Relaxed point defects in Mo2Y3Si3 (P63/mcm)

Each is one defect in a periodic cell, named by the atoms that it adds and removes. Nearby atoms may have rearranged, and its site needn't be the most stable one. Unless it was free, the lattice is the bulk crystal's, which may come from another functional.

One interstitial He atom (HeMo4Si6Y6), relaxed in r2SCAN with the lattice free:
17
Lattice="-0.0006 0 -5.4856 -4.0614 -7.0344 -0.0005 -4.0614 7.0344 -0.0004" pbc="T T T"
Mo -4.06 -2.345 -5.415
Mo -4.06 2.345 -5.415
He -4.06 7.025 -5.415
Si -6.524 -2.767 -4.126
Si -3.193 0 -4.125
Si -6.524 2.767 -4.127
Y -5.151 -5.145 -3.959
Y -5.939 0 -3.96
Y -5.151 5.145 -3.96
Mo -4.06 -2.345 -2.673
Mo -4.06 2.345 -2.673
Y -7.03 -1.889 -1.386
Y -2.18 0 -1.385
Y -7.03 1.89 -1.386
Si -5.657 -4.268 -1.219
Si -4.926 0 -1.22
Si -5.657 4.268 -1.219
